Relaxed surfaces of SbPd6Hg2 (Cmmm)

Miller indices refer to the conventional cell with roughly a = 4.0 Å, b = 18.7 Å, c = 4.1 Å. A slab's termination, or an adsorbate's site, needn't be the most stable one. Unless it was free, the lattice is the bulk crystal's, which may come from another functional.

A (010) slab (2 Hg, 6 Pd and 1 Sb atoms), relaxed in RPBE:
9
Lattice="4.0506 0 0 0 4.2532 0 0 0 21.8675" pbc="T T F"
Hg 2.025 2.127 7.099
Pd 0 0 7.294
Pd 2.025 0 9.217
Pd 0 2.127 9.261
Sb 0 0 10.934
Pd 0 2.127 12.606
Pd 2.025 0 12.65
Pd 0 0 14.573
Hg 2.025 2.127 14.769

A (010) slab with O added as an adsorbate (4 Hg, 1 O, 12 Pd and 2 Sb atoms), relaxed in RPBE with the first 10 atoms held:
19
Lattice="4.0506 4.2532 0 -4.0506 4.2532 0 0 0 21.8675" pbc="T T F"
Hg -2.025 2.127 5.849
Hg 2.025 2.127 5.849
Pd 0 0 6.044
Pd 0 4.253 6.044
Pd 0 2.127 8.011
Pd -2.025 4.253 7.967
Pd 2.025 4.253 7.967
Pd 0 6.38 8.011
Sb 0 0 9.684
Sb 0 4.253 9.684
Pd -2.025 4.203 11.319
Pd 0.052 2.134 11.354
Pd 2.025 4.322 11.426
Pd -0.052 6.387 11.354
Pd -3.806 4.329 13.424
Pd -0.244 4.329 13.424
Hg 2.025 2.606 13.546
Hg 2.025 6.242 13.492
O -2.025 4.867 14.474

A (010) slab with O added as an adsorbate (4 Hg, 1 O, 12 Pd and 2 Sb atoms), relaxed in RPBE with the first 10 atoms held:
19
Lattice="4.0506 4.2532 0 -4.0506 4.2532 0 0 0 21.8675" pbc="T T F"
Hg -2.025 2.127 5.849
Hg 2.025 2.127 5.849
Pd 0 0 6.044
Pd 0 4.253 6.044
Pd 0 2.127 8.011
Pd -2.025 4.253 7.967
Pd 2.025 4.253 7.967
Pd 0 6.38 8.011
Sb 0 0 9.684
Sb 0 4.253 9.684
Pd 0 2.127 11.346
Pd -2.025 4.253 11.341
Pd 0 6.38 11.346
Pd 2.025 4.253 11.471
Pd -3.906 4.253 13.415
Pd -0.145 4.253 13.415
Hg 2.025 2.315 13.479
Hg 2.025 6.191 13.479
O -2.025 4.253 14.421

A (010) slab (4 Hg, 12 Pd and 2 Sb atoms), relaxed in RPBE with the first 10 atoms held:
18
Lattice="4.0506 4.2532 0 -4.0506 4.2532 0 0 0 21.8675" pbc="T T F"
Hg -2.025 2.127 5.849
Hg 2.025 2.127 5.849
Pd 0 0 6.044
Pd 0 4.253 6.044
Pd 0 2.127 8.011
Pd -2.025 4.253 7.967
Pd 2.025 4.253 7.967
Pd 0 6.38 8.011
Sb 0 0 9.684
Sb 0 4.253 9.684
Pd 0 2.122 11.346
Pd 0 6.376 11.346
Pd -2.025 4.243 11.392
Pd 2.025 4.246 11.397
Pd -4.045 4.25 13.327
Pd -0.005 4.25 13.327
Hg 2.025 2.126 13.499
Hg 2.025 6.374 13.497

A (010) slab with O2H added as an adsorbate (1 H, 4 Hg, 2 O, 12 Pd and 2 Sb atoms), relaxed in RPBE with the first 10 atoms held:
21
Lattice="4.0506 4.2532 0 -4.0506 4.2532 0 0 0 21.8675" pbc="T T F"
Hg -2.025 2.127 5.849
Hg 2.025 2.127 5.849
Pd 0 0 6.044
Pd 0 4.253 6.044
Pd 0 2.127 8.011
Pd -2.025 4.253 7.967
Pd 2.025 4.253 7.967
Pd 0 6.38 8.011
Sb 0 0 9.684
Sb 0 4.253 9.684
Pd 0.008 2.126 11.335
Pd -0.002 6.39 11.328
Pd -2.028 4.245 11.401
Pd 2.042 4.246 11.39
Pd 0.016 4.263 13.301
Pd 0.006 8.438 13.418
Hg -1.983 6.41 13.464
Hg 2.038 6.361 13.46
O 0.605 0.999 15.224
O -2.808 4.388 16.214
H -2.417 5.057 16.81

A (010) slab with O2H added as an adsorbate (1 H, 4 Hg, 2 O, 12 Pd and 2 Sb atoms), relaxed in RPBE with the first 10 atoms held:
21
Lattice="4.0506 4.2532 0 -4.0506 4.2532 0 0 0 21.8675" pbc="T T F"
Hg -2.025 2.127 5.849
Hg 2.025 2.127 5.849
Pd 0 0 6.044
Pd 0 4.253 6.044
Pd 0 2.127 8.011
Pd -2.025 4.253 7.967
Pd 2.025 4.253 7.967
Pd 0 6.38 8.011
Sb 0 0 9.684
Sb 0 4.253 9.684
Pd -0.003 2.128 11.326
Pd 0.002 6.385 11.323
Pd -2.004 4.251 11.405
Pd 2.004 4.251 11.4
Pd 4.045 4.251 13.314
Hg -2.025 6.374 13.44
Pd 0.015 4.229 13.508
Hg 2.021 6.374 13.451
O -0.032 4.598 15.546
O -0.392 3.441 16.315
H 0.479 3.147 16.657
